Relaxed surfaces of MnNi3Sn2 (P-3m1)

Miller indices refer to the conventional cell with roughly a = 4.3 Å, c = 5.3 Å. A slab's termination, or an adsorbate's site, needn't be the most stable one. Unless it was free, the lattice is the bulk crystal's, which may come from another functional.

A (11-20) slab with O added as an adsorbate (8 Mn, 24 Ni, 1 O and 16 Sn atoms, net moment 0.8 μB), relaxed in RPBE with the first 24 atoms held:
49
Lattice="7.6082 0 0 0 10.8519 0 0 0 20.8689" pbc="T T F"
Sn 2.442 1.8 5.581
Sn 5.166 3.626 5.581
Sn 2.442 7.226 5.581
Sn 5.166 9.052 5.581
Mn 0 0 5.98
Mn 0 5.426 5.98
Ni 4.919 0.839 6.084
Ni 2.689 4.587 6.084
Ni 4.919 6.265 6.084
Ni 2.689 10.013 6.084
Ni 0 2.713 6.161
Ni 0 8.139 6.161
Ni 1.405 1.109 7.95
Ni 6.203 4.317 7.95
Ni 1.405 6.535 7.95
Ni 6.203 9.743 7.95
Ni 3.804 2.713 7.959
Ni 3.804 8.139 7.959
Mn 3.804 0 8.148
Sn 6.346 1.592 8.131
Sn 1.262 3.834 8.131
Mn 3.804 5.426 8.148
Sn 6.346 7.018 8.131
Sn 1.262 9.26 8.131
Sn 5.015 3.85 10.176
Sn 5.042 9.284 10.196
Mn 7.567 10.819 10.219
Sn 2.509 1.603 10.291
Mn 7.536 5.363 10.269
Sn 2.506 6.991 10.273
Ni 5.129 1.17 10.385
Ni 7.536 2.681 10.429
Ni 5.149 6.548 10.386
Ni 0 8.079 10.38
Ni 2.368 9.734 10.448
Ni 2.323 4.277 10.5
Ni 3.89 8.172 12.196
Ni 1.142 0.683 12.29
Ni 3.971 2.762 12.309
Ni 1.066 6.136 12.298
Ni 6.499 9.793 12.275
Ni 6.269 4.437 12.409
Mn 3.7 5.459 12.414
Mn 3.802 10.83 12.386
Sn 6.303 1.516 12.74
Sn 6.274 7.14 12.749
Sn 1.221 3.509 12.816
Sn 1.411 8.931 12.821
O 4.596 4.22 13.432

A (11-20) slab with O added as an adsorbate (8 Mn, 24 Ni, 1 O and 16 Sn atoms, net moment 0.4 μB), relaxed in RPBE with the first 24 atoms held:
49
Lattice="7.6082 0 0 0 10.8519 0 0 0 20.8689" pbc="T T F"
Sn 2.442 1.8 5.581
Sn 5.166 3.626 5.581
Sn 2.442 7.226 5.581
Sn 5.166 9.052 5.581
Mn 0 0 5.98
Mn 0 5.426 5.98
Ni 4.919 0.839 6.084
Ni 2.689 4.587 6.084
Ni 4.919 6.265 6.084
Ni 2.689 10.013 6.084
Ni 0 2.713 6.161
Ni 0 8.139 6.161
Ni 1.405 1.109 7.95
Ni 6.203 4.317 7.95
Ni 1.405 6.535 7.95
Ni 6.203 9.743 7.95
Ni 3.804 2.713 7.959
Ni 3.804 8.139 7.959
Mn 3.804 0 8.148
Sn 6.346 1.592 8.131
Sn 1.262 3.834 8.131
Mn 3.804 5.426 8.148
Sn 6.346 7.018 8.131
Sn 1.262 9.26 8.131
Sn 5.058 3.863 10.208
Mn 7.58 5.411 10.218
Sn 2.489 6.994 10.231
Sn 5.029 9.269 10.233
Sn 2.528 1.55 10.268
Ni 0.026 2.687 10.338
Mn 7.547 10.811 10.298
Ni 5.17 1.151 10.39
Ni 2.369 4.274 10.443
Ni 5.16 6.57 10.381
Ni 7.544 8.137 10.525
Ni 2.368 9.731 10.456
Ni 3.867 2.725 12.171
Ni 3.782 8.045 12.177
Ni 1.1 0.796 12.31
Ni 6.511 4.5 12.285
Ni 1.122 6.161 12.288
Mn 3.804 5.389 12.375
Ni 6.441 9.731 12.43
Mn 3.834 10.791 12.46
Sn 6.277 1.783 12.774
Sn 1.417 3.559 12.834
Sn 6.238 7.064 12.791
Sn 1.373 8.985 12.813
O 5.32 10.804 13.593

A (11-20) slab with CO added as an adsorbate (1 C, 8 Mn, 24 Ni, 1 O and 16 Sn atoms), relaxed in RPBE with the first 24 atoms held:
50
Lattice="7.6082 0 0 0 10.8519 0 0 0 20.8689" pbc="T T F"
Sn 2.442 1.8 5.581
Sn 5.166 3.626 5.581
Sn 2.442 7.226 5.581
Sn 5.166 9.052 5.581
Mn 0 0 5.98
Mn 0 5.426 5.98
Ni 4.919 0.839 6.084
Ni 2.689 4.587 6.084
Ni 4.919 6.265 6.084
Ni 2.689 10.013 6.084
Ni 0 2.713 6.161
Ni 0 8.139 6.161
Ni 1.405 1.109 7.95
Ni 6.203 4.317 7.95
Ni 1.405 6.535 7.95
Ni 6.203 9.743 7.95
Ni 3.804 2.713 7.959
Ni 3.804 8.139 7.959
Mn 3.804 0 8.148
Sn 6.346 1.592 8.131
Sn 1.262 3.834 8.131
Mn 3.804 5.426 8.148
Sn 6.346 7.018 8.131
Sn 1.262 9.26 8.131
Mn 0.059 0.059 10.217
Sn 2.569 1.555 10.199
Sn 2.605 6.993 10.189
Sn 5.11 3.867 10.267
Ni 2.476 4.296 10.343
Mn 0.081 5.505 10.26
Sn 5.123 9.265 10.304
Ni 0.004 2.804 10.383
Ni 2.519 9.641 10.363
Ni 5.267 1.144 10.479
Ni 5.291 6.597 10.504
Ni 0.095 8.185 10.511
Ni 3.687 2.709 12.186
Ni 1.066 1.18 12.296
Ni 6.521 4.79 12.29
Ni 6.459 10.27 12.29
Mn 3.809 0.058 12.391
Mn 3.87 5.398 12.38
Ni 3.53 8.007 12.438
Ni 1.358 6.534 12.494
Sn 1.339 3.82 12.722
Sn 1.287 9.458 12.694
Sn 6.278 7.41 12.844
Sn 6.168 2.02 12.857
C 2.702 6.924 13.805
O 2.817 6.817 14.987

A (11-20) slab (8 Mn, 24 Ni and 16 Sn atoms), relaxed in RPBE with the first 24 atoms held:
48
Lattice="7.6082 0 0 0 10.8519 0 0 0 20.8689" pbc="T T F"
Sn 2.442 1.8 5.581
Sn 5.166 3.626 5.581
Sn 2.442 7.226 5.581
Sn 5.166 9.052 5.581
Mn 0 0 5.98
Mn 0 5.426 5.98
Ni 4.919 0.839 6.084
Ni 2.689 4.587 6.084
Ni 4.919 6.265 6.084
Ni 2.689 10.013 6.084
Ni 0 2.713 6.161
Ni 0 8.139 6.161
Ni 1.405 1.109 7.95
Ni 6.203 4.317 7.95
Ni 1.405 6.535 7.95
Ni 6.203 9.743 7.95
Ni 3.804 2.713 7.959
Ni 3.804 8.139 7.959
Mn 3.804 0 8.148
Sn 6.346 1.592 8.131
Sn 1.262 3.834 8.131
Mn 3.804 5.426 8.148
Sn 6.346 7.018 8.131
Sn 1.262 9.26 8.131
Mn 7.607 -0.001 10.217
Sn 2.541 1.592 10.24
Sn 5.066 3.833 10.237
Mn 0 5.425 10.217
Sn 2.542 7.018 10.239
Sn 5.065 9.259 10.237
Ni 5.207 1.106 10.419
Ni 0 2.711 10.408
Ni 2.398 4.318 10.423
Ni 5.208 6.532 10.419
Ni 0 8.137 10.407
Ni 2.397 9.744 10.423
Ni 3.807 2.714 12.208
Ni 3.806 8.139 12.209
Ni 1.111 0.83 12.283
Ni 6.497 4.587 12.283
Ni 1.112 6.257 12.284
Ni 6.496 10.012 12.282
Mn 3.805 5.424 12.391
Mn 3.805 10.85 12.391
Sn 6.248 1.798 12.789
Sn 1.363 3.62 12.792
Sn 6.248 7.225 12.789
Sn 1.362 9.046 12.792
